Relaxed structures from a DFT study of these cases:
- a 2-atom Cu cluster on Mo(110), with half a layer of O in threefold hollows (2×1)
- a single Cu adatom on Mo(110), with half a layer of O in threefold hollows (2×1)
- a 3-atom Cu cluster on Mo(110), with half a layer of O in threefold hollows (2×1)
- a 4-atom Cu cluster on Mo(110), with half a layer of O in threefold hollows (2×1)
- a 5-atom Cu cluster on Mo(110), with half a layer of O in threefold hollows (2×1)
- a 6-atom Cu cluster on Mo(110), with half a layer of O in threefold hollows (2×1)

They can include metastable forms and reference structures, such as a clean host or a free molecule. Learned potentials proposed many of the starting structures, and made any amorphous part.

A slab (Cu4Mo64O8), relaxed in r2SCAN+rVV10 with the first 32 atoms held:
76
Lattice="10.8912 0 0 -3.6304 10.2683 0 0 0 26.3" pbc="T T F"
Mo 0.908 1.284 2
Mo 3.63 1.284 2
Mo 6.353 1.284 2
Mo 9.076 1.284 2
Mo 0 3.851 2
Mo 2.723 3.851 2
Mo 5.446 3.851 2
Mo 8.168 3.851 2
Mo -0.908 6.418 2
Mo 1.815 6.418 2
Mo 4.538 6.418 2
Mo 7.261 6.418 2
Mo -1.815 8.985 2
Mo 0.908 8.985 2
Mo 3.63 8.985 2
Mo 6.353 8.985 2
Mo 0 0 4.223
Mo 2.723 0 4.223
Mo 5.446 0 4.223
Mo 8.168 0 4.223
Mo -0.908 2.567 4.223
Mo 1.815 2.567 4.223
Mo 4.538 2.567 4.223
Mo 7.261 2.567 4.223
Mo -1.815 5.134 4.223
Mo 0.908 5.134 4.223
Mo 3.63 5.134 4.223
Mo 6.353 5.134 4.223
Mo -2.723 7.701 4.223
Mo 0 7.701 4.223
Mo 2.723 7.701 4.223
Mo 5.446 7.701 4.223
Mo 3.623 1.293 6.448
Mo 9.065 1.305 6.415
Mo 2.705 3.87 6.445
Mo 8.145 3.87 6.422
Mo 1.809 6.428 6.443
Mo 7.238 6.432 6.431
Mo 0.89 9.01 6.429
Mo 6.336 9.002 6.423
Mo 0.906 1.285 6.477
Mo 6.364 1.304 6.473
Mo -0.011 3.847 6.462
Mo 5.43 3.865 6.49
Mo -0.917 6.41 6.457
Mo 4.528 6.427 6.504
Mo -1.826 8.985 6.476
Mo 3.636 9.01 6.471
Mo 10.808 0.075 8.629
Mo 4.42 2.659 8.632
Mo 9.874 2.65 8.608
Mo 8.957 5.205 8.608
Mo -0.028 7.622 8.63
Mo 2.607 7.833 8.612
Mo 8.054 7.808 8.631
Mo 5.353 0.05 8.704
Mo 1.836 2.515 8.706
Mo 7.269 2.527 8.687
Mo 0.902 5.057 8.697
Mo 6.361 5.113 8.699
Mo 3.502 5.214 8.718
Mo 5.478 7.678 8.705
Mo -0.869 10.231 8.715
Mo 4.561 10.264 8.656
O 1.314 0.888 9.829
O 0.381 3.426 9.819
O 5.852 3.483 9.809
O -0.53 5.981 9.841
O 4.957 6.056 9.844
O 6.806 0.928 9.855
O -1.369 8.57 9.895
O 4.237 8.691 9.943
Cu 1.617 6.631 10.664
Cu 0.478 9.013 10.757
Cu 2.751 8.734 11.12
Cu 1.273 7.878 12.685

A slab (Cu4Mo64O8), relaxed in r2SCAN+rVV10 with the first 32 atoms held:
76
Lattice="10.8912 0 0 -3.6304 10.2683 0 0 0 26.3" pbc="T T F"
Mo 0.908 1.284 2
Mo 3.63 1.284 2
Mo 6.353 1.284 2
Mo 9.076 1.284 2
Mo 0 3.851 2
Mo 2.723 3.851 2
Mo 5.446 3.851 2
Mo 8.168 3.851 2
Mo -0.908 6.418 2
Mo 1.815 6.418 2
Mo 4.538 6.418 2
Mo 7.261 6.418 2
Mo -1.815 8.985 2
Mo 0.908 8.985 2
Mo 3.63 8.985 2
Mo 6.353 8.985 2
Mo 0 0 4.223
Mo 2.723 0 4.223
Mo 5.446 0 4.223
Mo 8.168 0 4.223
Mo -0.908 2.567 4.223
Mo 1.815 2.567 4.223
Mo 4.538 2.567 4.223
Mo 7.261 2.567 4.223
Mo -1.815 5.134 4.223
Mo 0.908 5.134 4.223
Mo 3.63 5.134 4.223
Mo 6.353 5.134 4.223
Mo -2.723 7.701 4.223
Mo 0 7.701 4.223
Mo 2.723 7.701 4.223
Mo 5.446 7.701 4.223
Mo 3.613 1.301 6.423
Mo 9.058 1.31 6.429
Mo 2.711 3.872 6.414
Mo 8.161 3.861 6.448
Mo 1.792 6.438 6.421
Mo 7.243 6.438 6.444
Mo 0.885 9 6.429
Mo 6.346 8.996 6.443
Mo 0.913 1.309 6.472
Mo 6.342 1.284 6.476
Mo 0.011 3.871 6.472
Mo 5.444 3.853 6.477
Mo -0.924 6.433 6.491
Mo 4.527 6.414 6.462
Mo -1.825 8.995 6.505
Mo 3.62 8.977 6.457
Mo 5.33 0.105 8.631
Mo 10.77 0.13 8.614
Mo 4.455 2.642 8.628
Mo 3.52 5.216 8.608
Mo 8.956 5.225 8.633
Mo 2.603 7.775 8.608
Mo 4.508 10.19 8.629
Mo 7.299 2.528 8.716
Mo 1.838 2.563 8.658
Mo 9.892 2.621 8.703
Mo 0.916 5.097 8.687
Mo 6.375 5.082 8.706
Mo 5.439 7.622 8.695
Mo 0.008 7.68 8.699
Mo 8.039 7.782 8.718
Mo -0.875 10.246 8.704
O 5.853 3.455 9.83
O 4.918 5.993 9.818
O -0.501 6.052 9.809
O 4.012 8.547 9.844
O -1.397 8.624 9.844
O 6.798 0.869 9.893
O 1.516 0.99 9.945
O 0.452 3.498 9.853
Cu 8.672 1.314 10.745
Cu 6.139 9.193 10.665
Cu 0.05 0.991 11.14
Cu 9.431 0.172 12.687

A slab (Cu4Mo64O8), relaxed in RPBE with the first 32 atoms held:
76
Lattice="10.8912 0 0 -3.6304 10.2683 0 0 0 26.3" pbc="T T F"
Mo 0.908 1.284 2
Mo 3.63 1.284 2
Mo 6.353 1.284 2
Mo 9.076 1.284 2
Mo 0 3.851 2
Mo 2.723 3.851 2
Mo 5.446 3.851 2
Mo 8.168 3.851 2
Mo -0.908 6.418 2
Mo 1.815 6.418 2
Mo 4.538 6.418 2
Mo 7.261 6.418 2
Mo -1.815 8.985 2
Mo 0.908 8.985 2
Mo 3.63 8.985 2
Mo 6.353 8.985 2
Mo 0 0 4.223
Mo 2.723 0 4.223
Mo 5.446 0 4.223
Mo 8.168 0 4.223
Mo -0.908 2.567 4.223
Mo 1.815 2.567 4.223
Mo 4.538 2.567 4.223
Mo 7.261 2.567 4.223
Mo -1.815 5.134 4.223
Mo 0.908 5.134 4.223
Mo 3.63 5.134 4.223
Mo 6.353 5.134 4.223
Mo -2.723 7.701 4.223
Mo 0 7.701 4.223
Mo 2.723 7.701 4.223
Mo 5.446 7.701 4.223
Mo 2.699 3.862 6.448
Mo 1.799 6.44 6.444
Mo 3.604 1.303 6.458
Mo 6.35 1.278 6.505
Mo 9.067 1.291 6.499
Mo 5.443 3.842 6.506
Mo -0.002 3.873 6.524
Mo 8.151 3.877 6.495
Mo -0.909 6.431 6.532
Mo 4.537 6.417 6.518
Mo 7.252 6.43 6.504
Mo -1.817 9.009 6.506
Mo 0.882 9.006 6.452
Mo 3.624 8.976 6.506
Mo 6.33 9.002 6.487
Mo 0.893 1.294 6.553
Mo 5.32 0.068 8.668
Mo 7.226 2.493 8.741
Mo 4.405 2.668 8.68
Mo 9.864 2.684 8.729
Mo 0.931 5.127 8.727
Mo 3.532 5.223 8.674
Mo 0.002 7.672 8.748
Mo 2.623 7.792 8.678
Mo 8.054 7.851 8.7
Mo 10.77 0.065 8.815
Mo 1.846 2.542 8.783
Mo 6.332 5.073 8.805
Mo 8.98 5.176 8.831
Mo 5.474 7.648 8.817
Mo -0.917 10.245 8.759
Mo 4.524 10.185 8.779
O 6.706 0.817 9.938
O -1.345 8.635 9.943
O 4.008 8.556 9.948
O 1.332 0.919 9.965
O 5.847 3.384 10.017
O 4.882 5.995 9.957
O -0.367 6.083 9.977
O 0.693 3.59 10.082
Cu 8.967 1.504 10.818
Cu 7.591 6.326 10.814
Cu 7.645 3.854 11.013
Cu -0.945 3.744 11.209

A slab (Cu4Mo64O8), relaxed in PBEsol with the first 32 atoms held:
76
Lattice="10.8912 0 0 -3.6304 10.2683 0 0 0 26.3" pbc="T T F"
Mo 0.908 1.284 2
Mo 3.63 1.284 2
Mo 6.353 1.284 2
Mo 9.076 1.284 2
Mo 0 3.851 2
Mo 2.723 3.851 2
Mo 5.446 3.851 2
Mo 8.168 3.851 2
Mo -0.908 6.418 2
Mo 1.815 6.418 2
Mo 4.538 6.418 2
Mo 7.261 6.418 2
Mo -1.815 8.985 2
Mo 0.908 8.985 2
Mo 3.63 8.985 2
Mo 6.353 8.985 2
Mo 0 0 4.223
Mo 2.723 0 4.223
Mo 5.446 0 4.223
Mo 8.168 0 4.223
Mo -0.908 2.567 4.223
Mo 1.815 2.567 4.223
Mo 4.538 2.567 4.223
Mo 7.261 2.567 4.223
Mo -1.815 5.134 4.223
Mo 0.908 5.134 4.223
Mo 3.63 5.134 4.223
Mo 6.353 5.134 4.223
Mo -2.723 7.701 4.223
Mo 0 7.701 4.223
Mo 2.723 7.701 4.223
Mo 5.446 7.701 4.223
Mo 3.606 1.304 6.403
Mo 6.346 1.275 6.436
Mo 9.067 1.288 6.429
Mo 5.437 3.841 6.437
Mo 2.701 3.861 6.393
Mo 8.153 3.876 6.43
Mo 1.801 6.442 6.389
Mo 7.252 6.434 6.439
Mo -1.816 9.016 6.44
Mo 0.884 9.007 6.401
Mo 3.621 8.973 6.44
Mo 6.332 9.003 6.424
Mo 0.892 1.298 6.483
Mo -0.001 3.877 6.45
Mo -0.911 6.437 6.463
Mo 4.533 6.42 6.453
Mo 5.334 0.075 8.562
Mo 7.221 2.489 8.6
Mo 4.418 2.668 8.574
Mo 9.892 2.686 8.598
Mo 0.924 5.127 8.606
Mo 3.531 5.223 8.567
Mo 0.001 7.672 8.632
Mo 2.635 7.793 8.569
Mo 8.07 7.872 8.584
Mo -0.915 10.252 8.64
Mo 10.775 0.083 8.689
Mo 1.845 2.547 8.666
Mo 6.312 5.064 8.657
Mo 8.979 5.19 8.694
Mo 5.484 7.645 8.695
Mo 4.527 10.184 8.65
O 6.747 0.821 9.797
O 1.338 0.922 9.805
O 4.902 5.999 9.8
O -0.376 6.072 9.818
O -1.337 8.639 9.788
O 4.028 8.556 9.786
O 5.868 3.385 9.859
O 0.625 3.563 9.906
Cu 8.832 1.601 10.587
Cu 7.548 6.322 10.559
Cu 7.626 3.902 10.75
Cu -1.013 3.777 10.947

A slab (Cu4Mo64O8), relaxed in RPBE with the first 32 atoms held:
76
Lattice="10.8912 0 0 -3.6304 10.2683 0 0 0 26.3" pbc="T T F"
Mo 0.908 1.284 2
Mo 3.63 1.284 2
Mo 6.353 1.284 2
Mo 9.076 1.284 2
Mo 0 3.851 2
Mo 2.723 3.851 2
Mo 5.446 3.851 2
Mo 8.168 3.851 2
Mo -0.908 6.418 2
Mo 1.815 6.418 2
Mo 4.538 6.418 2
Mo 7.261 6.418 2
Mo -1.815 8.985 2
Mo 0.908 8.985 2
Mo 3.63 8.985 2
Mo 6.353 8.985 2
Mo 0 0 4.223
Mo 2.723 0 4.223
Mo 5.446 0 4.223
Mo 8.168 0 4.223
Mo -0.908 2.567 4.223
Mo 1.815 2.567 4.223
Mo 4.538 2.567 4.223
Mo 7.261 2.567 4.223
Mo -1.815 5.134 4.223
Mo 0.908 5.134 4.223
Mo 3.63 5.134 4.223
Mo 6.353 5.134 4.223
Mo -2.723 7.701 4.223
Mo 0 7.701 4.223
Mo 2.723 7.701 4.223
Mo 5.446 7.701 4.223
Mo 9.06 1.303 6.449
Mo 0.909 1.281 6.527
Mo 3.617 1.294 6.49
Mo 6.366 1.302 6.503
Mo -0.009 3.847 6.504
Mo 2.7 3.87 6.492
Mo 5.426 3.863 6.534
Mo 8.145 3.869 6.452
Mo -0.914 6.411 6.501
Mo 1.804 6.436 6.506
Mo 7.233 6.429 6.454
Mo -1.817 8.985 6.521
Mo 0.89 9.004 6.481
Mo 3.633 9.002 6.525
Mo 6.332 9.004 6.46
Mo 4.522 6.43 6.551
Mo 5.36 0.085 8.736
Mo 10.803 0.09 8.696
Mo 4.416 2.667 8.714
Mo 9.875 2.653 8.675
Mo 8.949 5.217 8.669
Mo 2.596 7.839 8.748
Mo 8.045 7.792 8.685
Mo 4.549 10.263 8.742
Mo 1.824 2.522 8.789
Mo 7.26 2.539 8.754
Mo 0.88 5.065 8.782
Mo 6.347 5.115 8.765
Mo 3.501 5.218 8.803
Mo -0.035 7.635 8.754
Mo 5.473 7.682 8.77
Mo -0.871 10.226 8.818
O 1.315 0.889 9.947
O 6.814 0.944 9.948
O 0.37 3.42 9.939
O 5.855 3.487 9.921
O -0.564 5.975 9.952
O 4.978 6.057 9.962
O -1.451 8.561 9.958
O 4.327 8.709 10.096
Cu 1.816 6.429 10.85
Cu 0.971 8.922 10.853
Cu 3.211 8.29 11.581
Cu 1.453 7.682 12.994

A slab (Cu4Mo64O8), relaxed in PBEsol with the first 32 atoms held:
76
Lattice="10.8912 0 0 -3.6304 10.2683 0 0 0 26.3" pbc="T T F"
Mo 0.908 1.284 2
Mo 3.63 1.284 2
Mo 6.353 1.284 2
Mo 9.076 1.284 2
Mo 0 3.851 2
Mo 2.723 3.851 2
Mo 5.446 3.851 2
Mo 8.168 3.851 2
Mo -0.908 6.418 2
Mo 1.815 6.418 2
Mo 4.538 6.418 2
Mo 7.261 6.418 2
Mo -1.815 8.985 2
Mo 0.908 8.985 2
Mo 3.63 8.985 2
Mo 6.353 8.985 2
Mo 0 0 4.223
Mo 2.723 0 4.223
Mo 5.446 0 4.223
Mo 8.168 0 4.223
Mo -0.908 2.567 4.223
Mo 1.815 2.567 4.223
Mo 4.538 2.567 4.223
Mo 7.261 2.567 4.223
Mo -1.815 5.134 4.223
Mo 0.908 5.134 4.223
Mo 3.63 5.134 4.223
Mo 6.353 5.134 4.223
Mo -2.723 7.701 4.223
Mo 0 7.701 4.223
Mo 2.723 7.701 4.223
Mo 5.446 7.701 4.223
Mo 3.623 1.292 6.43
Mo 6.361 1.304 6.448
Mo 9.063 1.306 6.393
Mo -0.015 3.845 6.437
Mo 2.702 3.871 6.428
Mo 8.141 3.87 6.399
Mo -0.919 6.41 6.432
Mo 1.803 6.428 6.425
Mo 7.235 6.433 6.409
Mo 0.89 9.012 6.415
Mo 3.636 9.01 6.445
Mo 6.335 9.003 6.403
Mo 0.905 1.286 6.455
Mo 5.424 3.866 6.468
Mo 4.524 6.428 6.482
Mo -1.825 8.984 6.455
Mo 8.183 0.003 8.606
Mo 10.812 0.085 8.584
Mo 7.258 2.538 8.638
Mo 4.424 2.665 8.595
Mo 9.88 2.66 8.564
Mo 8.957 5.218 8.561
Mo -0.041 7.62 8.595
Mo 2.62 7.843 8.566
Mo 8.056 7.815 8.59
Mo 5.361 0.067 8.667
Mo 1.825 2.519 8.66
Mo 0.883 5.06 8.655
Mo 6.345 5.116 8.651
Mo 3.504 5.23 8.675
Mo 5.471 7.686 8.663
Mo -0.881 10.235 8.673
O 1.322 0.89 9.785
O 6.826 0.936 9.808
O 0.39 3.424 9.777
O 5.861 3.487 9.765
O -0.534 5.975 9.799
O 4.967 6.059 9.798
O -1.372 8.569 9.849
O 4.257 8.704 9.903
Cu 1.647 6.63 10.595
Cu 0.488 9.042 10.686
Cu 2.752 8.745 11.046
Cu 1.273 7.88 12.603

A slab (Cu5Mo64O8), relaxed in r2SCAN+rVV10 with the first 32 atoms held:
77
Lattice="10.8912 0 0 -3.6304 10.2683 0 0 0 26.3" pbc="T T F"
Mo 0.908 1.284 2
Mo 3.63 1.284 2
Mo 6.353 1.284 2
Mo 9.076 1.284 2
Mo 0 3.851 2
Mo 2.723 3.851 2
Mo 5.446 3.851 2
Mo 8.168 3.851 2
Mo -0.908 6.418 2
Mo 1.815 6.418 2
Mo 4.538 6.418 2
Mo 7.261 6.418 2
Mo -1.815 8.985 2
Mo 0.908 8.985 2
Mo 3.63 8.985 2
Mo 6.353 8.985 2
Mo 0 0 4.223
Mo 2.723 0 4.223
Mo 5.446 0 4.223
Mo 8.168 0 4.223
Mo -0.908 2.567 4.223
Mo 1.815 2.567 4.223
Mo 4.538 2.567 4.223
Mo 7.261 2.567 4.223
Mo -1.815 5.134 4.223
Mo 0.908 5.134 4.223
Mo 3.63 5.134 4.223
Mo 6.353 5.134 4.223
Mo -2.723 7.701 4.223
Mo 0 7.701 4.223
Mo 2.723 7.701 4.223
Mo 5.446 7.701 4.223
Mo 3.61 1.302 6.421
Mo 9.056 1.301 6.448
Mo 2.704 3.874 6.431
Mo 1.795 6.431 6.414
Mo 7.248 6.444 6.446
Mo 0.897 9.006 6.414
Mo 0.911 1.316 6.466
Mo 6.344 1.276 6.467
Mo 5.434 3.842 6.463
Mo -0.012 3.866 6.513
Mo 8.166 3.859 6.457
Mo -0.905 6.445 6.48
Mo 4.533 6.412 6.465
Mo -1.82 9.005 6.493
Mo 3.622 8.989 6.483
Mo 6.344 9.007 6.461
Mo 5.344 0.086 8.625
Mo 10.765 0.147 8.627
Mo 4.419 2.634 8.612
Mo 3.502 5.242 8.621
Mo 8.958 5.264 8.645
Mo 2.619 7.77 8.627
Mo 1.827 2.529 8.696
Mo 7.269 2.465 8.709
Mo 9.861 2.623 8.747
Mo 0.939 5.095 8.723
Mo 6.332 5.052 8.661
Mo 5.425 7.622 8.698
Mo 0.025 7.671 8.66
Mo 8.068 7.745 8.721
Mo -0.886 10.222 8.693
Mo 4.588 10.194 8.756
O 1.369 0.919 9.832
O 6.729 0.851 9.843
O 5.824 3.39 9.846
O 0.414 3.482 9.859
O 4.965 5.963 9.917
O -1.332 8.623 9.852
O 3.981 8.556 9.853
O -0.32 6.114 9.961
Cu 7.944 4.116 10.65
Cu 6.612 8.906 10.667
Cu 6.735 6.427 10.825
Cu -1.874 6.267 11.109
Cu 7.704 7.742 12.462

A slab (Cu5Mo64O8), relaxed in r2SCAN+rVV10 with the first 32 atoms held:
77
Lattice="10.8912 0 0 -3.6304 10.2683 0 0 0 26.3" pbc="T T F"
Mo 0.908 1.284 2
Mo 3.63 1.284 2
Mo 6.353 1.284 2
Mo 9.076 1.284 2
Mo 0 3.851 2
Mo 2.723 3.851 2
Mo 5.446 3.851 2
Mo 8.168 3.851 2
Mo -0.908 6.418 2
Mo 1.815 6.418 2
Mo 4.538 6.418 2
Mo 7.261 6.418 2
Mo -1.815 8.985 2
Mo 0.908 8.985 2
Mo 3.63 8.985 2
Mo 6.353 8.985 2
Mo 0 0 4.223
Mo 2.723 0 4.223
Mo 5.446 0 4.223
Mo 8.168 0 4.223
Mo -0.908 2.567 4.223
Mo 1.815 2.567 4.223
Mo 4.538 2.567 4.223
Mo 7.261 2.567 4.223
Mo -1.815 5.134 4.223
Mo 0.908 5.134 4.223
Mo 3.63 5.134 4.223
Mo 6.353 5.134 4.223
Mo -2.723 7.701 4.223
Mo 0 7.701 4.223
Mo 2.723 7.701 4.223
Mo 5.446 7.701 4.223
Mo 3.609 1.308 6.428
Mo 9.068 1.289 6.443
Mo 2.7 3.865 6.426
Mo 8.164 3.866 6.44
Mo 1.798 6.441 6.413
Mo 7.252 6.445 6.442
Mo 0.89 9.012 6.42
Mo 6.348 8.999 6.446
Mo 0.896 1.297 6.506
Mo 6.346 1.277 6.462
Mo 5.442 3.841 6.455
Mo 0 3.876 6.491
Mo -0.91 6.435 6.496
Mo 4.525 6.42 6.465
Mo -1.81 9.01 6.477
Mo 3.62 8.979 6.457
Mo 5.337 0.087 8.609
Mo 7.243 2.512 8.644
Mo 4.418 2.65 8.619
Mo 6.317 5.047 8.635
Mo 3.521 5.239 8.622
Mo 2.639 7.787 8.609
Mo 10.772 0.075 8.713
Mo 1.85 2.541 8.716
Mo 9.884 2.638 8.664
Mo 0.948 5.115 8.686
Mo 8.939 5.19 8.686
Mo 0.022 7.685 8.672
Mo 5.485 7.656 8.71
Mo 8.068 7.793 8.685
Mo -0.896 10.242 8.69
Mo 4.548 10.182 8.68
O 1.338 0.914 9.845
O -1.339 8.641 9.845
O 4.029 8.56 9.825
O 6.777 0.84 9.856
O 5.876 3.41 9.891
O 0.568 3.534 9.949
O 4.967 5.998 9.883
O -0.263 6.135 9.954
Cu 8.654 1.591 10.682
Cu 6.897 6.482 10.683
Cu 7.613 4.027 10.835
Cu -1.021 3.587 11.094
Cu -1.808 5.922 11.153

A slab (Cu5Mo64O8), relaxed in r2SCAN+rVV10 with the first 32 atoms held:
77
Lattice="10.8912 0 0 -3.6304 10.2683 0 0 0 26.3" pbc="T T F"
Mo 0.908 1.284 2
Mo 3.63 1.284 2
Mo 6.353 1.284 2
Mo 9.076 1.284 2
Mo 0 3.851 2
Mo 2.723 3.851 2
Mo 5.446 3.851 2
Mo 8.168 3.851 2
Mo -0.908 6.418 2
Mo 1.815 6.418 2
Mo 4.538 6.418 2
Mo 7.261 6.418 2
Mo -1.815 8.985 2
Mo 0.908 8.985 2
Mo 3.63 8.985 2
Mo 6.353 8.985 2
Mo 0 0 4.223
Mo 2.723 0 4.223
Mo 5.446 0 4.223
Mo 8.168 0 4.223
Mo -0.908 2.567 4.223
Mo 1.815 2.567 4.223
Mo 4.538 2.567 4.223
Mo 7.261 2.567 4.223
Mo -1.815 5.134 4.223
Mo 0.908 5.134 4.223
Mo 3.63 5.134 4.223
Mo 6.353 5.134 4.223
Mo -2.723 7.701 4.223
Mo 0 7.701 4.223
Mo 2.723 7.701 4.223
Mo 5.446 7.701 4.223
Mo 3.609 1.299 6.415
Mo 2.706 3.875 6.412
Mo 1.802 6.446 6.43
Mo 7.243 6.422 6.425
Mo 0.886 9.003 6.423
Mo 6.343 8.997 6.446
Mo 0.894 1.299 6.506
Mo 6.34 1.281 6.452
Mo 9.069 1.31 6.451
Mo 0.008 3.871 6.486
Mo 5.436 3.854 6.47
Mo 8.164 3.866 6.452
Mo -0.895 6.443 6.462
Mo 4.535 6.412 6.471
Mo -1.82 9.001 6.495
Mo 3.627 8.974 6.462
Mo 5.317 0.091 8.612
Mo 4.434 2.662 8.605
Mo 3.547 5.213 8.616
Mo 8.99 5.281 8.617
Mo 8.081 7.734 8.633
Mo 2.612 7.799 8.617
Mo 4.483 10.212 8.621
Mo 10.737 0.047 8.714
Mo 1.838 2.544 8.671
Mo 7.238 2.506 8.693
Mo 9.883 2.615 8.747
Mo 0.93 5.096 8.684
Mo 6.407 5.082 8.728
Mo 5.476 7.636 8.701
Mo 0.032 7.674 8.707
Mo -0.878 10.241 8.703
O 5.806 3.441 9.836
O 4.945 6.001 9.822
O -0.43 6.055 9.84
O 6.745 0.836 9.883
O 0.516 3.501 9.86
O -1.353 8.607 9.922
O 4.072 8.55 9.894
O 1.537 1.004 9.97
Cu 8.379 3.825 10.614
Cu 8.566 1.435 10.772
Cu -3.03 8.83 10.948
Cu 5.634 9.335 10.866
Cu -0.099 0.933 11.12

A slab (Cu5Mo64O8), relaxed in r2SCAN+rVV10 with the first 32 atoms held:
77
Lattice="10.8912 0 0 -3.6304 10.2683 0 0 0 26.3" pbc="T T F"
Mo 0.908 1.284 2
Mo 3.63 1.284 2
Mo 6.353 1.284 2
Mo 9.076 1.284 2
Mo 0 3.851 2
Mo 2.723 3.851 2
Mo 5.446 3.851 2
Mo 8.168 3.851 2
Mo -0.908 6.418 2
Mo 1.815 6.418 2
Mo 4.538 6.418 2
Mo 7.261 6.418 2
Mo -1.815 8.985 2
Mo 0.908 8.985 2
Mo 3.63 8.985 2
Mo 6.353 8.985 2
Mo 0 0 4.223
Mo 2.723 0 4.223
Mo 5.446 0 4.223
Mo 8.168 0 4.223
Mo -0.908 2.567 4.223
Mo 1.815 2.567 4.223
Mo 4.538 2.567 4.223
Mo 7.261 2.567 4.223
Mo -1.815 5.134 4.223
Mo 0.908 5.134 4.223
Mo 3.63 5.134 4.223
Mo 6.353 5.134 4.223
Mo -2.723 7.701 4.223
Mo 0 7.701 4.223
Mo 2.723 7.701 4.223
Mo 5.446 7.701 4.223
Mo 3.618 1.306 6.412
Mo 2.702 3.868 6.422
Mo 8.151 3.866 6.444
Mo 1.796 6.44 6.427
Mo 7.254 6.426 6.45
Mo 0.885 8.996 6.415
Mo 6.341 9.008 6.446
Mo 0.902 1.302 6.49
Mo 6.345 1.286 6.475
Mo 9.066 1.304 6.45
Mo 5.439 3.84 6.462
Mo 0.004 3.881 6.464
Mo -0.92 6.432 6.505
Mo 4.525 6.407 6.458
Mo -1.813 9.012 6.479
Mo 3.627 8.976 6.46
Mo 5.345 0.074 8.615
Mo 4.447 2.65 8.618
Mo 9.881 2.717 8.627
Mo 3.521 5.206 8.604
Mo 2.604 7.797 8.616
Mo 10.786 0.066 8.709
Mo 1.835 2.537 8.683
Mo 7.312 2.506 8.74
Mo 6.36 5.044 8.689
Mo 0.917 5.117 8.686
Mo 8.959 5.209 8.725
Mo 5.423 7.634 8.651
Mo 0.028 7.676 8.709
Mo 8.061 7.817 8.655
Mo 4.509 10.193 8.676
Mo -0.885 10.254 8.657
O 1.403 0.932 9.846
O 6.718 0.858 9.845
O 5.837 3.422 9.831
O 0.469 3.502 9.828
O 4.945 5.963 9.846
O -0.484 6.057 9.85
O 4.052 8.533 9.903
O -1.245 8.684 9.944
Cu 9.253 1.248 10.632
Cu 6.97 6.703 10.65
Cu 5.827 9.028 10.809
Cu -2.791 8.806 11.115
Cu 10.472 0.144 12.355

A slab (Cu5Mo64O8), relaxed in r2SCAN+rVV10 with the first 32 atoms held:
77
Lattice="10.8912 0 0 -3.6304 10.2683 0 0 0 26.3" pbc="T T F"
Mo 0.908 1.284 2
Mo 3.63 1.284 2
Mo 6.353 1.284 2
Mo 9.076 1.284 2
Mo 0 3.851 2
Mo 2.723 3.851 2
Mo 5.446 3.851 2
Mo 8.168 3.851 2
Mo -0.908 6.418 2
Mo 1.815 6.418 2
Mo 4.538 6.418 2
Mo 7.261 6.418 2
Mo -1.815 8.985 2
Mo 0.908 8.985 2
Mo 3.63 8.985 2
Mo 6.353 8.985 2
Mo 0 0 4.223
Mo 2.723 0 4.223
Mo 5.446 0 4.223
Mo 8.168 0 4.223
Mo -0.908 2.567 4.223
Mo 1.815 2.567 4.223
Mo 4.538 2.567 4.223
Mo 7.261 2.567 4.223
Mo -1.815 5.134 4.223
Mo 0.908 5.134 4.223
Mo 3.63 5.134 4.223
Mo 6.353 5.134 4.223
Mo -2.723 7.701 4.223
Mo 0 7.701 4.223
Mo 2.723 7.701 4.223
Mo 5.446 7.701 4.223
Mo 3.611 1.304 6.426
Mo 9.071 1.29 6.447
Mo 2.702 3.862 6.415
Mo 8.152 3.879 6.443
Mo 1.803 6.438 6.41
Mo 0.888 9.006 6.421
Mo 6.334 9.004 6.443
Mo 0.898 1.294 6.505
Mo 6.345 1.275 6.458
Mo 5.436 3.845 6.462
Mo -0.005 3.879 6.478
Mo -0.902 6.44 6.482
Mo 4.532 6.42 6.475
Mo 7.253 6.431 6.462
Mo -1.813 9.014 6.463
Mo 3.621 8.976 6.464
Mo 5.336 0.078 8.604
Mo 7.236 2.491 8.636
Mo 4.422 2.66 8.616
Mo 9.876 2.693 8.621
Mo 3.535 5.216 8.615
Mo 2.633 7.781 8.613
Mo 8.062 7.857 8.616
Mo 10.773 0.071 8.732
Mo 1.846 2.542 8.707
Mo 0.932 5.126 8.653
Mo 6.344 5.067 8.714
Mo 8.986 5.181 8.743
Mo 5.49 7.644 8.738
Mo 0.012 7.663 8.68
Mo -0.901 10.247 8.689
Mo 4.545 10.184 8.701
O 6.75 0.836 9.842
O -1.346 8.632 9.83
O 4.017 8.56 9.832
O 1.327 0.924 9.85
O 5.865 3.382 9.896
O 0.577 3.549 9.94
O 4.902 5.997 9.85
O -0.4 6.061 9.869
Cu 7.533 6.338 10.627
Cu 8.83 1.533 10.673
Cu 7.673 3.917 10.807
Cu -0.933 3.657 11.103
Cu 8.513 2.778 12.697
